Relaxed point defects in Be5Te4Sb2 (I41/amd)

Each is one defect in a periodic cell, named by the atoms that it adds and removes. Nearby atoms may have rearranged, and its site needn't be the most stable one. Unless it was free, the lattice is the bulk crystal's, which may come from another functional.

Li in place of one Be atom (Be89LiSb36Te72, charge -1), relaxed in r2SCAN+rVV10:
198
Lattice="12.1833 0 0 0 12.1833 0 6.0916 6.0916 31.1707" pbc="T T T"
Li 0.003 0.003 -0.001
Be 4.056 4.057 -0.002
Be 8.129 4.058 -0.001
Be 4.058 8.127 -0.002
Be 8.129 8.129 0
Be 4.069 12.184 0.037
Be 8.112 12.185 0.037
Te 2.029 4.062 1.386
Te 6.092 4.063 1.385
Te 10.157 4.055 1.385
Te 2.029 8.129 1.381
Te 6.093 8.124 1.389
Te 10.159 8.132 1.386
Te 6.09 12.187 1.398
Te 2.136 12.182 1.464
Te 10.05 12.186 1.458
Be 2.063 2.021 2.778
Be 6.094 2.036 2.78
Be 10.123 2.018 2.783
Be 2.034 6.097 2.757
Be 6.096 6.093 2.771
Be 10.153 6.093 2.752
Be 2.062 10.163 2.781
Be 6.094 10.154 2.78
Be 10.123 10.17 2.782
Te 12.187 2.035 4.152
Te 4.077 2.052 4.188
Te 8.109 2.055 4.192
Te 4.064 6.094 4.163
Te 8.128 6.099 4.163
Te 12.184 6.092 4.155
Te 4.077 10.137 4.19
Te 8.109 10.131 4.193
Te 12.185 10.155 4.156
Be 12.189 8.127 5.549
Be 12.186 12.188 5.544
Be 4.076 4.075 5.572
Be 8.114 4.079 5.574
Be 12.187 4.059 5.55
Be 4.074 8.113 5.573
Be 8.115 8.112 5.58
Be 4.07 12.186 5.562
Be 8.12 12.185 5.558
Sb 2.036 4.077 6.832
Sb 10.156 4.074 6.832
Sb 2.034 8.119 6.833
Sb 10.16 8.114 6.833
Sb 2.032 12.181 6.827
Sb 6.097 12.188 6.843
Sb 10.157 12.186 6.827
Sb 6.095 4.079 6.86
Sb 6.092 8.102 6.861
Sb 2.032 2.035 8.742
Sb 10.156 2.04 8.742
Sb 2.03 6.098 8.747
Sb 10.159 6.096 8.747
Sb 10.153 10.148 8.743
Sb 2.034 10.152 8.742
Sb 6.096 10.15 8.749
Sb 6.096 2.038 8.752
Sb 6.093 6.093 8.784
Be 4.062 2.036 10.02
Be 8.128 2.035 10.022
Be 12.186 2.033 10.02
Be 4.054 6.096 10.034
Be 8.134 6.095 10.031
Be 12.186 6.096 10.024
Be 4.063 10.156 10.02
Be 8.126 10.155 10.023
Be 12.186 10.157 10.017
Te 4.061 4.062 11.429
Te 8.13 4.063 11.428
Te 12.186 4.064 11.424
Te 4.06 8.13 11.429
Te 8.131 8.127 11.429
Te 12.188 8.129 11.422
Te 4.063 12.188 11.422
Te 8.127 12.187 11.425
Te 12.188 12.186 11.425
Be 6.095 4.062 12.809
Be 10.158 4.061 12.812
Be 14.214 4.063 12.811
Be 6.095 8.126 12.808
Be 10.16 8.126 12.811
Be 14.214 8.125 12.812
Be 6.093 12.186 12.808
Be 10.157 12.186 12.809
Be 14.218 12.186 12.811
Te 6.094 6.094 14.194
Te 10.154 6.093 14.196
Te 14.215 6.093 14.199
Te 6.094 10.155 14.197
Te 10.154 10.156 14.198
Te 14.214 10.154 14.199
Te 6.093 14.215 14.198
Te 10.156 14.215 14.2
Te 14.214 14.217 14.199
Be 4.064 6.091 15.582
Be 8.122 6.091 15.583
Be 12.183 6.092 15.584
Be 4.062 10.152 15.583
Be 8.123 10.153 15.585
Be 12.183 10.153 15.586
Be 4.062 14.212 15.585
Be 8.123 14.214 15.585
Be 12.185 14.212 15.587
Te 4.059 4.061 16.969
Te 8.12 4.061 16.971
Te 12.182 4.061 16.97
Te 4.06 8.12 16.97
Te 8.121 8.12 16.971
Te 12.182 8.121 16.972
Te 4.062 12.181 16.971
Te 8.118 12.183 16.972
Te 12.182 12.181 16.975
Be 6.089 4.06 18.359
Be 10.15 4.06 18.357
Be 14.213 4.061 18.356
Be 6.09 8.118 18.358
Be 10.15 8.118 18.359
Be 14.213 8.115 18.358
Be 6.089 12.18 18.363
Be 10.148 12.181 18.358
Be 14.215 12.182 18.359
Te 6.09 6.089 19.748
Te 10.146 6.088 19.745
Te 14.212 6.086 19.746
Te 6.089 10.146 19.746
Te 10.148 10.148 19.741
Te 14.211 10.146 19.738
Te 6.088 14.213 19.745
Te 10.147 14.214 19.739
Te 14.212 14.216 19.74
Be 12.179 6.089 21.144
Be 12.181 10.144 21.138
Be 16.239 10.149 21.146
Be 8.121 10.151 21.149
Be 8.12 14.212 21.147
Be 12.18 14.221 21.136
Be 16.24 14.212 21.147
Be 8.119 6.088 21.154
Be 16.241 6.089 21.151
Sb 8.123 8.121 22.426
Sb 12.182 8.117 22.42
Sb 16.237 8.121 22.424
Sb 8.13 12.183 22.422
Sb 12.181 12.184 22.389
Sb 16.237 12.18 22.419
Sb 8.123 16.239 22.428
Sb 12.181 16.246 22.421
Sb 16.238 16.241 22.425
Sb 6.09 8.12 24.34
Sb 10.158 8.116 24.333
Sb 14.207 8.117 24.336
Sb 6.093 12.18 24.324
Sb 10.174 12.178 24.307
Sb 14.19 12.184 24.308
Sb 6.087 16.245 24.34
Sb 10.161 16.247 24.334
Sb 14.202 16.243 24.335
Be 6.09 6.091 25.621
Be 10.143 6.091 25.623
Be 14.219 6.088 25.62
Be 6.089 10.156 25.607
Be 10.163 10.159 25.591
Be 14.199 10.162 25.591
Be 6.092 14.206 25.606
Be 10.163 14.202 25.586
Be 14.197 14.203 25.595
Te 8.116 6.09 27.02
Te 12.182 6.091 27.011
Te 16.246 6.092 27.017
Te 8.141 10.172 26.976
Te 12.181 10.151 27.003
Te 16.22 10.167 26.976
Te 8.144 14.198 26.974
Te 12.177 14.211 27.003
Te 16.223 14.198 26.975
Be 12.181 8.124 28.413
Be 8.11 8.157 28.384
Be 16.257 8.155 28.388
Be 8.12 12.186 28.39
Be 12.184 12.182 28.398
Be 16.244 12.183 28.387
Be 8.112 16.21 28.389
Be 12.183 16.241 28.411
Be 16.254 16.212 28.386
Te 6.094 8.227 29.705
Te 6.091 16.148 29.704
Te 10.146 8.119 29.784
Te 14.217 8.121 29.784
Te 6.09 12.181 29.775
Te 10.152 12.183 29.78
Te 14.216 12.185 29.781
Te 10.15 16.248 29.784
Te 14.218 16.249 29.784
Be 6.093 10.159 31.134
Be 6.092 14.21 31.128
